Relaxed structures from a DFT study of a Ga vacancy near the interface of Al2O3 on GaN(0001)

They can include metastable forms and reference structures, such as a clean host or a free molecule. Learned potentials proposed many of the starting structures, and made any amorphous part.

A periodic cell (Al52Ga74H4N75O79, charge +1, net moment 2 μB), relaxed in r2SCAN:
284
Lattice="11.4785 0 0 -0.4415 11.47 0 -0.3313 -0.3754 23.6772" pbc="T T T"
N 7.858 5.5 0.046
N 0.794 10.089 0.033
N 8.738 2.459 0.11
N 2.528 4.011 0.073
N 10.951 4.79 0.114
N 6.54 0.174 0.232
N 0.337 1.694 0.177
N 4.75 6.268 0.172
N 1.688 7.062 0.246
N 6.963 8.556 0.155
N 3.908 9.367 0.185
N 10.039 7.833 0.295
N 9.151 10.89 0.283
Ga 5.163 1.488 0.662
Ga 2.162 2.2 0.68
Ga 7.353 3.739 0.668
Ga 4.313 4.471 0.744
Ga 2.55 10.632 0.72
Ga 8.299 0.736 0.844
Ga 10.474 3.014 0.751
Ga 1.222 5.241 0.783
Ga 9.574 6.001 0.793
Ga 6.556 6.753 0.77
Ga 3.485 7.577 0.806
Ga 0.341 8.353 0.807
Ga 5.67 9.831 0.82
Ga 10.963 11.344 0.771
Ga 8.681 9.087 0.879
N 5.194 1.445 2.661
N 2.119 2.21 2.657
N 10.505 2.973 2.71
N 7.399 3.728 2.677
N 4.312 4.496 2.714
N 1.228 5.263 2.735
N 6.533 6.792 2.738
N 2.55 10.63 2.693
N 10.956 11.383 2.721
N 8.293 0.691 2.778
N 9.612 6.011 2.754
N 3.439 7.568 2.754
N 0.353 8.322 2.753
N 8.726 9.093 2.813
N 5.652 9.859 2.766
Ga 3.439 0.949 3.316
Ga 0.363 1.707 3.33
Ga 5.644 3.218 3.327
Ga 2.555 3.981 3.345
Ga 0.8 10.113 3.326
Ga 6.513 0.19 3.365
Ga 8.731 2.485 3.362
Ga 10.944 4.744 3.375
Ga 7.838 5.496 3.354
Ga 4.765 6.277 3.351
Ga 1.678 7.038 3.358
Ga 10.055 7.796 3.357
Ga 6.956 8.572 3.404
Ga 3.872 9.364 3.355
Ga 9.186 10.888 3.382
N 6.532 0.182 5.323
N 3.428 0.947 5.285
N 0.369 1.695 5.296
N 8.751 2.46 5.325
N 5.644 3.224 5.296
N 2.546 3.995 5.309
N 10.945 4.734 5.336
N 7.847 5.512 5.314
N 4.755 6.304 5.314
N 1.664 7.035 5.337
N 10.064 7.793 5.344
N 3.856 9.367 5.324
N 0.788 10.086 5.276
N 9.214 10.875 5.347
N 6.971 8.595 5.358
Ga -0.045 -0.086 5.916
Ga 5.192 1.445 5.945
Ga 7.412 3.725 5.947
Ga 4.32 4.506 5.921
Ga 6.532 6.796 5.946
Ga 3.429 7.576 5.942
Ga 0.349 8.321 5.852
Ga 2.524 10.648 5.899
Ga 8.309 0.671 5.962
Ga 2.118 2.218 5.965
Ga 10.519 2.943 5.973
Ga 1.221 5.247 5.979
Ga 9.61 5.996 5.957
Ga 8.753 9.09 5.963
Ga 5.627 9.876 5.959
N 8.379 0.604 7.915
N 5.163 1.416 7.895
N 2.124 2.254 7.923
N 10.552 2.881 7.938
N 7.424 3.703 7.898
N 4.324 4.533 7.866
N 1.198 5.257 7.949
N 9.604 5.969 7.907
N 6.537 6.822 7.891
N 3.349 7.604 7.893
N 8.822 9.063 7.916
N 5.553 9.882 7.907
N 2.237 10.702 7.881
N -0.189 11.284 7.902
N 0.855 10.284 8.108
Ga 8.759 2.412 8.547
Ga 5.631 3.222 8.502
Ga 4.756 6.324 8.493
Ga 6.957 8.628 8.516
Ga 6.537 0.186 8.554
Ga 3.386 0.968 8.616
Ga 2.593 4.006 8.561
Ga 10.904 4.695 8.59
Ga 7.818 5.5 8.563
Ga 1.647 7.024 8.603
Ga 10.01 7.705 8.628
Ga 3.731 9.392 8.557
Ga 9.336 10.819 8.589
Ga 0.437 1.659 8.666
N 5.636 3.259 10.418
N 4.78 6.339 10.405
N 7.004 8.677 10.434
N 6.51 0.251 10.488
N 3.406 0.926 10.548
N 8.752 2.442 10.477
N 2.608 3.985 10.513
N 7.816 5.529 10.515
N 1.686 7.027 10.547
N 10.086 7.737 10.538
N 3.84 9.399 10.47
N 9.27 10.886 10.505
N 0.372 1.631 10.635
N 10.877 4.725 10.551
N 0.817 9.995 10.743
Ga 1.218 5.211 11.017
Ga 5.631 9.929 11.045
Ga 7.399 3.708 11.05
Ga 4.389 4.566 11.073
Ga 6.519 6.876 11.07
Ga 3.484 7.607 11.085
Ga 8.794 9.12 11.092
Ga 8.309 0.652 11.164
Ga 5.163 1.518 11.162
Ga 2.143 2.217 11.243
Ga 10.486 2.906 11.156
Ga 2.5 10.609 11.245
Ga 9.54 5.998 11.29
Ga 0.36 8.274 11.286
Ga -0.457 11.242 11.328
H 8.352 0.559 12.695
O 1.09 5.053 12.84
O 6.605 7.397 12.825
O 4.828 1.939 12.923
O 7.327 3.372 12.869
O 4.782 4.786 12.907
O 3.887 7.51 12.877
O 9.094 8.973 12.912
O 5.346 9.99 12.859
O 1.837 2.486 13.07
O 10.392 3.01 13.081
O 9.039 6.131 13.129
O 2.577 10.884 13.136
O 0.213 7.86 13.193
O -0.291 10.785 13.178
Al 5.605 3.311 13.741
Al 8.163 7.686 13.67
Al 0.491 3.62 13.807
Al 5.312 8.38 13.804
Al 8.724 2.904 13.894
Al 4.029 6.068 13.915
Al 4.194 10.889 13.93
Al 0.833 6.396 13.96
Al 10.585 9.237 14.086
Al 1.14 11.174 14.344
Al 2.808 2.437 14.58
O 8.648 1.325 14.741
O -0.298 5.235 14.826
O 2.434 6.204 14.759
Al 9.335 5.736 14.92
O 6.974 8.625 14.851
O 5.52 0.482 15.01
O 4.114 3.618 14.994
O 5.093 6.86 15.047
O 4.273 9.42 14.967
O 9.63 7.623 15.101
O 0.424 0.809 15.227
O 6.651 2.983 15.22
O 8.977 4.016 15.192
O 0.721 9.645 15.249
O 9.44 10.248 15.242
O 3.017 0.794 15.271
Al 10.149 0.509 15.372
O 1.33 3.188 15.384
Al 7.016 1.176 15.589
O 7.53 5.942 15.653
Al 7.953 9.647 15.955
Al 6.504 7.321 16.125
Al 7.456 4.225 16.292
Al 4.484 0.858 16.501
Al 2.425 6.507 16.507
Al -0.153 5.07 16.631
O 7.234 11.098 16.562
Al 0.606 1.994 16.664
Al 4.339 3.98 16.728
Al 4.075 9.17 16.657
O 10.299 1.464 16.848
O 2.592 8.229 16.85
O 0.744 6.516 16.874
Al 0.978 9.106 16.898
O 9.735 5.829 16.971
Al 9.616 7.614 17.02
O 7.964 8.274 17.09
O 6.136 1.456 17.204
O 3.804 2.391 17.288
O 5.325 8.057 17.346
O 5.917 4.539 17.366
O 3.222 5.228 17.419
O 10.768 8.901 17.44
O -0.013 3.574 17.532
O 3.972 10.764 17.458
O 8.488 3.831 17.782
Al 9.528 2.462 18.044
Al 7.124 0.377 18.08
O 1.496 1.424 18.154
O 1.554 9.867 18.483
Al 9.055 5.368 18.705
O 8.471 1.189 18.774
Al 3.283 2.331 18.972
O 9.692 7.228 19.014
Al 5.068 7.683 19.06
Al 10.262 9.309 19.117
Al 1.521 -0.012 19.216
Al 5.886 4.645 19.192
O 5.894 10.799 19.253
O -0.64 11.027 19.309
Al 0.3 3.467 19.394
O 2.128 3.693 19.37
Al 2.919 5.335 19.375
O 4.642 6.018 19.428
O 3.743 8.816 19.432
O 8.674 10.125 19.367
Al 4.081 10.658 19.356
O 10.54 2.204 19.513
O 10.69 4.96 19.488
O 1.66 6.652 19.454
O 3.39 0.612 19.606
Al 9.849 0.503 19.682
O 4.804 3.279 19.673
O 7.524 5.216 19.711
Al 1.938 8.454 19.652
Al -0.203 6.675 19.826
O 6.492 8.098 19.94
Al 7.101 9.694 19.867
O 0.107 8.516 20.088
O 1.573 -0.274 21.142
O 0.528 3.613 21.321
O 3.033 5.154 21.309
O 3.975 10.627 21.327
O 9.316 0.631 21.419
O 6.722 2.081 21.35
Al 5.234 2.944 21.543
O 5.799 4.773 21.544
O 2.035 8.652 21.475
O 3.403 2.294 21.554
O 8.949 3.86 21.586
Al 7.593 5.133 21.644
O 10.788 6.331 21.572
O 7.227 9.763 21.64
Al 3.165 0.464 21.664
O 8.015 6.921 21.733
O 4.828 7.645 21.751
O 10.017 9.265 21.75
Al 0.469 9.593 21.755
Al 8.34 2.134 21.893
Al 2.231 3.65 21.853
Al 10.599 4.525 21.895
Al 6.626 8.071 21.884
Al 4.474 5.9 21.981
Al 3.664 9.007 22.001
Al 9.621 7.53 22.142
Al 8.753 10.479 22.137
H -0.015 1.303 22.832
H 6.245 -0.232 22.887
H 1.358 6.712 22.902
N 3.095 0.517 23.645
N 5.26 2.868 23.654

A periodic cell (Al52Ga74H4N75O79, charge +2, net moment 1 μB), relaxed in r2SCAN:
284
Lattice="11.4785 0 0 -0.4415 11.47 0 -0.3313 -0.3754 23.6772" pbc="T T T"
N 7.859 5.501 0.041
N 0.792 10.092 0.035
N 8.735 2.465 0.105
N 2.524 4.01 0.069
N 10.949 4.792 0.11
N 6.962 8.555 0.149
N 6.536 0.177 0.222
N 0.331 1.693 0.18
N 4.75 6.265 0.161
N 1.683 7.066 0.244
N 3.905 9.368 0.182
N 10.043 7.837 0.292
N 9.15 10.895 0.281
Ga 5.155 1.489 0.657
Ga 2.155 2.2 0.679
Ga 7.348 3.744 0.663
Ga 4.306 4.473 0.738
Ga 2.542 10.63 0.727
Ga 8.294 0.74 0.835
Ga 10.47 3.018 0.75
Ga 1.219 5.246 0.781
Ga 9.574 6.009 0.79
Ga 6.551 6.754 0.763
Ga 3.481 7.575 0.798
Ga 0.341 8.362 0.819
Ga 5.668 9.833 0.81
Ga 10.963 11.343 0.78
Ga 8.681 9.089 0.871
N 5.186 1.446 2.654
N 2.111 2.21 2.655
N 10.499 2.981 2.709
N 7.394 3.734 2.671
N 4.305 4.493 2.706
N 1.226 5.266 2.731
N 9.612 6.019 2.746
N 6.529 6.79 2.728
N 3.439 7.562 2.74
N 2.541 10.625 2.702
N 10.952 11.381 2.733
N 8.282 0.7 2.767
N 0.355 8.334 2.763
N 8.72 9.094 2.797
N 5.651 9.859 2.751
Ga 3.433 0.946 3.317
Ga 0.354 1.709 3.334
Ga 5.642 3.217 3.324
Ga 2.548 3.978 3.349
Ga 4.765 6.273 3.35
Ga 3.876 9.353 3.348
Ga 6.507 0.188 3.359
Ga 8.729 2.488 3.361
Ga 10.943 4.753 3.378
Ga 7.844 5.5 3.353
Ga 1.678 7.042 3.375
Ga 10.056 7.804 3.371
Ga 6.958 8.57 3.397
Ga 0.795 10.116 3.374
Ga 9.172 10.887 3.374
N 6.511 0.183 5.311
N 3.421 0.951 5.277
N 0.349 1.709 5.293
N 8.741 2.471 5.319
N 5.642 3.227 5.287
N 2.537 3.989 5.312
N 10.942 4.756 5.335
N 7.849 5.519 5.307
N 4.758 6.292 5.306
N 1.668 7.044 5.325
N 10.057 7.813 5.324
N 6.965 8.589 5.342
N 3.87 9.35 5.299
N 0.781 10.113 5.344
N 9.172 10.881 5.322
Ga 11.38 -0.07 5.927
Ga 5.179 1.453 5.941
Ga 7.405 3.741 5.946
Ga 4.312 4.504 5.921
Ga 6.528 6.797 5.947
Ga 3.43 7.569 5.945
Ga 0.343 8.327 5.94
Ga 2.551 10.637 5.907
Ga 8.281 0.685 5.953
Ga 2.1 2.209 5.964
Ga 10.506 2.971 5.972
Ga 1.224 5.268 5.985
Ga 9.608 6.031 5.962
Ga 8.742 9.096 5.965
Ga 5.63 9.87 5.953
N 11.221 0.088 7.847
N 2.768 10.705 7.821
N 8.276 0.672 7.907
N 5.171 1.457 7.889
N 2.095 2.211 7.93
N 10.514 2.965 7.935
N 7.415 3.739 7.893
N 4.313 4.513 7.864
N 9.602 6.023 7.914
N 6.542 6.811 7.889
N 3.428 7.57 7.899
N 0.294 8.101 7.866
N 8.761 9.089 7.919
N 5.634 9.877 7.903
N 1.218 5.262 7.958
Ga 8.735 2.452 8.543
Ga 5.638 3.241 8.505
Ga 4.777 6.294 8.495
Ga 6.976 8.606 8.522
Ga 6.498 0.202 8.559
Ga 3.418 0.976 8.618
Ga 2.579 3.986 8.553
Ga 10.903 4.76 8.59
Ga 7.838 5.522 8.564
Ga 1.714 7.041 8.618
Ga 10.023 7.788 8.626
Ga 3.881 9.328 8.569
Ga 9.15 10.862 8.598
Ga 0.366 1.716 8.657
N 5.63 3.253 10.423
N 4.78 6.321 10.412
N 6.993 8.661 10.447
N 6.477 0.246 10.5
N 8.736 2.448 10.476
N 2.602 3.969 10.508
N 7.812 5.527 10.519
N 3.848 9.369 10.492
N 9.202 10.882 10.527
N 3.39 0.921 10.552
N 0.346 1.648 10.629
N 10.874 4.745 10.557
N 1.699 7.021 10.579
N 10.062 7.744 10.558
N 0.794 9.989 10.924
Ga 1.224 5.201 11.026
Ga 7.388 3.716 11.056
Ga 4.38 4.556 11.079
Ga 6.511 6.863 11.083
Ga 3.492 7.58 11.117
Ga 8.771 9.106 11.123
Ga 5.641 9.916 11.068
Ga 8.262 0.675 11.186
Ga 5.147 1.526 11.179
Ga 2.127 2.215 11.237
Ga 10.462 2.937 11.156
Ga -0.114 -0.154 11.296
Ga 9.524 6.006 11.297
Ga 0.319 8.169 11.328
Ga 2.577 10.617 11.265
H 8.311 0.596 12.716
O 1.1 5.022 12.849
O 6.607 7.381 12.837
O 4.792 1.956 12.936
O 7.318 3.366 12.872
O 4.788 4.784 12.907
O 3.896 7.499 12.904
O 9.096 8.96 12.937
O 5.363 9.979 12.879
O 1.829 2.451 13.061
O 10.385 3 13.079
O 9.044 6.123 13.144
O -0.215 10.715 13.082
O 2.603 10.856 13.134
O 0.222 7.823 13.21
Al 5.605 3.316 13.749
Al 8.159 7.667 13.685
Al 0.492 3.588 13.81
Al 5.321 8.362 13.823
Al 8.718 2.902 13.897
Al 4.04 6.051 13.935
Al 0.847 6.355 13.979
Al 4.213 10.867 13.95
Al 10.583 9.186 14.112
Al 1.163 11.164 14.343
Al 2.833 2.42 14.552
O 8.643 1.326 14.747
O -0.29 5.207 14.836
O 2.444 6.184 14.771
Al 9.345 5.726 14.933
O 6.979 8.615 14.859
O 5.52 0.486 15.011
O 4.115 3.624 14.991
O 4.285 9.408 14.984
O 5.102 6.846 15.067
O 9.655 7.623 15.11
O 0.399 0.793 15.162
O 6.649 2.982 15.225
O 8.976 4.009 15.195
O 0.714 9.637 15.236
O 9.447 10.249 15.219
O 3.013 0.771 15.258
Al 10.132 0.509 15.384
O 1.351 3.155 15.372
Al 7.016 1.178 15.596
O 7.542 5.945 15.656
Al 7.963 9.643 15.952
Al 6.512 7.316 16.142
Al 7.459 4.224 16.294
Al 4.488 0.851 16.507
Al 2.431 6.504 16.515
Al 0.621 1.984 16.644
Al -0.145 5.071 16.643
O 7.251 11.098 16.559
Al 4.34 3.979 16.726
Al 4.082 9.164 16.674
O 10.322 1.458 16.848
O 2.597 8.227 16.846
O 0.744 6.528 16.86
Al 0.979 9.094 16.894
O 9.739 5.823 16.968
Al 9.623 7.609 17.035
O 7.974 8.274 17.092
O 6.141 1.447 17.208
O 3.81 2.385 17.276
O 5.918 4.541 17.364
O 3.22 5.221 17.426
O 5.332 8.053 17.358
O 10.767 8.907 17.436
O 0.007 3.569 17.525
O 3.975 10.761 17.463
O 8.495 3.825 17.781
Al 9.541 2.459 18.039
Al 7.135 0.371 18.081
O 1.513 1.405 18.125
O 1.555 9.858 18.476
Al 9.057 5.362 18.702
O 8.483 1.187 18.767
Al 3.283 2.323 18.959
O 9.696 7.223 19.006
Al 5.07 7.68 19.071
Al 10.27 9.317 19.114
Al 1.529 -0.017 19.206
Al 5.886 4.643 19.189
O 5.901 10.796 19.253
O -0.633 11.031 19.305
Al 0.304 3.468 19.392
O 2.13 3.68 19.372
Al 2.919 5.328 19.375
O 4.642 6.015 19.435
O 1.66 6.649 19.448
O 3.744 8.816 19.435
O 8.681 10.127 19.37
Al 4.088 10.659 19.361
O 10.552 2.202 19.508
O 10.695 4.959 19.479
O 3.392 0.61 19.605
Al 9.857 0.505 19.683
O 4.803 3.275 19.664
O 7.525 5.215 19.705
Al 1.938 8.451 19.65
Al -0.201 6.674 19.823
O 6.499 8.095 19.942
Al 7.108 9.691 19.866
O 0.107 8.514 20.085
O 1.575 -0.276 21.139
O 0.526 3.612 21.318
O 3.031 5.15 21.306
O 3.978 10.628 21.329
O 9.32 0.636 21.418
O 6.718 2.075 21.351
Al 5.23 2.942 21.529
O 5.801 4.768 21.538
O 2.033 8.649 21.475
O 3.406 2.29 21.559
O 8.949 3.86 21.58
Al 7.595 5.134 21.632
O 10.788 6.329 21.568
O 7.232 9.762 21.64
Al 3.164 0.462 21.66
O 8.019 6.92 21.732
O 4.829 7.645 21.749
Al 2.23 3.646 21.844
O 10.022 9.268 21.752
Al 0.469 9.594 21.753
Al 8.34 2.135 21.884
Al 10.599 4.525 21.89
Al 6.629 8.07 21.877
Al 4.475 5.899 21.965
Al 3.662 9.007 21.995
Al 9.626 7.531 22.137
Al 8.757 10.481 22.133
H -0.023 1.297 22.836
H 6.238 -0.227 22.876
H 1.346 6.718 22.9
N 3.09 0.514 23.648
N 5.258 2.868 23.651

A periodic cell (Al52Ga74H4N75O79, charge +1, net moment 4 μB), relaxed in r2SCAN:
284
Lattice="11.4785 0 0 -0.4415 11.47 0 -0.3313 -0.3754 23.6772" pbc="T T T"
N 7.86 5.501 0.038
N 0.793 10.091 0.035
N 8.738 2.462 0.106
N 2.526 4.01 0.075
N 10.952 4.79 0.119
N 6.962 8.555 0.147
N 6.538 0.176 0.223
N 0.334 1.692 0.185
N 4.749 6.267 0.164
N 1.683 7.065 0.247
N 3.905 9.368 0.187
N 10.045 7.835 0.291
N 9.153 10.892 0.284
Ga 5.161 1.488 0.662
Ga 2.158 2.2 0.687
Ga 7.354 3.742 0.667
Ga 4.311 4.472 0.744
Ga 2.545 10.631 0.733
Ga 8.297 0.738 0.84
Ga 10.472 3.014 0.758
Ga 1.223 5.245 0.791
Ga 9.574 6.005 0.796
Ga 6.554 6.752 0.766
Ga 3.482 7.574 0.805
Ga 0.342 8.36 0.824
Ga 5.671 9.832 0.816
Ga 10.965 11.342 0.787
Ga 8.681 9.085 0.875
N 5.187 1.448 2.655
N 2.111 2.211 2.659
N 10.499 2.98 2.713
N 7.395 3.734 2.672
N 4.306 4.494 2.711
N 1.226 5.267 2.737
N 9.61 6.018 2.748
N 6.529 6.791 2.73
N 3.438 7.564 2.744
N 2.541 10.628 2.705
N 10.952 11.381 2.737
N 8.283 0.699 2.77
N 0.353 8.335 2.766
N 8.719 9.093 2.799
N 5.651 9.86 2.755
Ga 3.433 0.95 3.317
Ga 0.354 1.712 3.335
Ga 5.64 3.22 3.323
Ga 4.763 6.276 3.349
Ga 3.874 9.356 3.348
Ga 6.504 0.19 3.357
Ga 8.725 2.49 3.36
Ga 2.548 3.983 3.35
Ga 10.941 4.755 3.378
Ga 7.839 5.502 3.352
Ga 1.677 7.044 3.375
Ga 10.052 7.805 3.37
Ga 6.954 8.571 3.397
Ga 0.795 10.117 3.375
Ga 9.169 10.887 3.374
N 6.511 0.183 5.314
N 3.422 0.952 5.28
N 0.35 1.708 5.296
N 8.741 2.471 5.323
N 5.643 3.228 5.29
N 2.538 3.989 5.316
N 10.942 4.756 5.339
N 7.848 5.519 5.31
N 4.757 6.293 5.309
N 1.668 7.043 5.327
N 10.055 7.811 5.325
N 6.964 8.589 5.345
N 3.87 9.351 5.303
N 0.782 10.112 5.349
N 9.173 10.88 5.325
Ga 11.38 -0.071 5.924
Ga 8.282 0.683 5.949
Ga 5.183 1.453 5.937
Ga 7.406 3.739 5.942
Ga 4.315 4.502 5.918
Ga 6.529 6.795 5.942
Ga 3.431 7.568 5.941
Ga 0.342 8.322 5.935
Ga 5.632 9.87 5.949
Ga 2.553 10.637 5.906
Ga 2.103 2.208 5.959
Ga 10.507 2.969 5.967
Ga 1.225 5.265 5.98
Ga 9.608 6.028 5.957
Ga 8.742 9.092 5.96
N 11.22 0.092 7.848
N 2.769 10.709 7.823
N 8.276 0.672 7.909
N 5.173 1.459 7.891
N 2.096 2.211 7.933
N 10.513 2.966 7.937
N 7.415 3.738 7.896
N 4.313 4.514 7.867
N 9.598 6.019 7.915
N 6.54 6.811 7.892
N 3.427 7.571 7.901
N 0.288 8.087 7.861
N 8.76 9.088 7.92
N 5.634 9.878 7.905
N 1.217 5.259 7.961
Ga 8.733 2.452 8.538
Ga 5.637 3.244 8.502
Ga 2.579 3.987 8.547
Ga 4.774 6.295 8.491
Ga 6.973 8.606 8.516
Ga 6.497 0.203 8.554
Ga 3.42 0.979 8.614
Ga 10.902 4.761 8.584
Ga 7.834 5.522 8.559
Ga 1.712 7.039 8.61
Ga 10.021 7.785 8.618
Ga 3.88 9.33 8.564
Ga 9.148 10.862 8.591
Ga 0.366 1.72 8.651
N 5.629 3.254 10.425
N 4.779 6.322 10.413
N 6.992 8.662 10.447
N 6.477 0.246 10.501
N 8.736 2.448 10.476
N 2.602 3.97 10.509
N 7.811 5.527 10.52
N 3.848 9.37 10.493
N 9.203 10.882 10.525
N 3.391 0.922 10.554
N 0.346 1.648 10.63
N 10.873 4.745 10.557
N 1.698 7.021 10.579
N 10.061 7.744 10.557
N 0.797 9.991 10.931
Ga 1.223 5.201 11.02
Ga 7.387 3.716 11.053
Ga 4.38 4.557 11.076
Ga 6.511 6.863 11.077
Ga 3.491 7.58 11.112
Ga 8.771 9.105 11.116
Ga 5.642 9.917 11.064
Ga 8.263 0.674 11.18
Ga 5.149 1.527 11.177
Ga 2.127 2.216 11.233
Ga 10.462 2.937 11.15
Ga -0.114 -0.154 11.29
Ga 9.523 6.005 11.291
Ga 0.319 8.169 11.322
Ga 2.58 10.619 11.263
H 8.311 0.597 12.712
O 1.098 5.02 12.847
O 6.603 7.379 12.836
O 4.795 1.951 12.939
O 7.316 3.368 12.873
O 4.779 4.781 12.911
O 3.892 7.501 12.904
O 9.094 8.96 12.934
O 5.362 9.978 12.878
O 1.831 2.451 13.062
O 10.384 2.998 13.079
O 9.042 6.123 13.144
O -0.218 10.713 13.082
O 2.603 10.858 13.137
O 0.221 7.823 13.211
Al 5.603 3.315 13.749
Al 8.157 7.667 13.679
Al 0.492 3.585 13.807
Al 5.319 8.361 13.82
Al 8.717 2.902 13.894
Al 4.035 6.054 13.932
Al 4.214 10.866 13.95
Al 0.843 6.353 13.975
Al 10.581 9.185 14.108
Al 1.161 11.166 14.339
Al 2.831 2.42 14.554
O 8.639 1.326 14.746
O -0.293 5.208 14.836
O 2.439 6.184 14.772
Al 9.342 5.727 14.933
O 6.978 8.614 14.858
O 5.516 0.484 15.016
O 4.115 3.617 14.998
O 4.285 9.407 14.985
O 5.099 6.845 15.065
O 9.654 7.624 15.11
O 0.393 0.797 15.15
O 6.646 2.981 15.228
O 8.974 4.008 15.194
O 0.713 9.642 15.238
O 9.444 10.247 15.216
O 3.007 0.774 15.265
Al 10.127 0.506 15.378
O 1.348 3.155 15.372
Al 7.013 1.177 15.598
O 7.537 5.941 15.655
Al 7.962 9.64 15.951
Al 6.51 7.314 16.14
Al 7.458 4.221 16.298
Al 4.484 0.85 16.513
Al 2.426 6.5 16.517
Al 0.619 1.974 16.641
Al -0.154 5.061 16.644
O 7.25 11.096 16.557
Al 4.344 3.976 16.733
Al 4.078 9.16 16.676
O 10.32 1.443 16.846
O 2.589 8.226 16.841
O 0.742 6.509 16.875
Al 0.979 9.107 16.897
O 9.733 5.822 16.962
Al 9.625 7.608 17.037
O 7.973 8.271 17.089
O 6.141 1.443 17.211
O 3.812 2.384 17.288
O 5.922 4.535 17.372
O 3.226 5.221 17.423
O 5.33 8.05 17.356
O 10.768 8.908 17.436
O -0.013 3.553 17.519
O 3.974 10.758 17.462
O 8.499 3.822 17.78
Al 9.555 2.461 18.036
Al 7.141 0.371 18.083
O 1.503 1.389 18.112
O 1.556 9.86 18.478
Al 9.059 5.36 18.703
O 8.489 1.19 18.763
Al 3.307 2.33 18.981
O 9.698 7.224 19.001
Al 5.071 7.679 19.073
Al 10.269 9.312 19.119
Al 1.528 -0.016 19.208
Al 5.892 4.644 19.205
O 5.902 10.796 19.253
O -0.633 11.025 19.313
Al 0.307 3.469 19.394
O 2.132 3.679 19.355
Al 2.923 5.325 19.379
O 4.644 6.014 19.429
O 3.744 8.816 19.424
O 8.677 10.125 19.354
Al 4.088 10.658 19.364
O 10.559 2.199 19.51
O 10.705 4.963 19.455
O 1.668 6.648 19.451
O 3.393 0.61 19.601
Al 9.858 0.504 19.683
O 4.81 3.276 19.672
O 7.533 5.215 19.708
Al 1.94 8.45 19.653
Al -0.198 6.671 19.821
O 6.5 8.095 19.94
Al 7.11 9.691 19.868
O 0.111 8.508 20.081
O 1.578 -0.276 21.138
O 6.728 2.084 21.343
O 0.532 3.623 21.314
O 3.037 5.144 21.303
O 3.976 10.626 21.325
O 9.319 0.632 21.415
O 3.402 2.291 21.549
O 5.804 4.774 21.531
O 2.036 8.652 21.473
Al 5.239 2.942 21.553
O 8.958 3.86 21.579
Al 7.601 5.135 21.649
O 10.784 6.323 21.561
O 7.237 9.762 21.638
Al 3.163 0.462 21.672
O 8.021 6.923 21.728
O 4.827 7.646 21.742
O 10.023 9.266 21.742
Al 0.472 9.595 21.762
Al 8.344 2.135 21.893
Al 2.232 3.647 21.862
Al 10.604 4.522 21.912
Al 6.63 8.071 21.885
Al 4.476 5.899 21.976
Al 3.663 9.007 22.008
Al 9.628 7.529 22.141
Al 8.76 10.48 22.141
H -0.021 1.295 22.84
H 6.243 -0.228 22.879
H 1.346 6.717 22.904
N 3.092 0.515 23.648
N 5.259 2.87 23.647
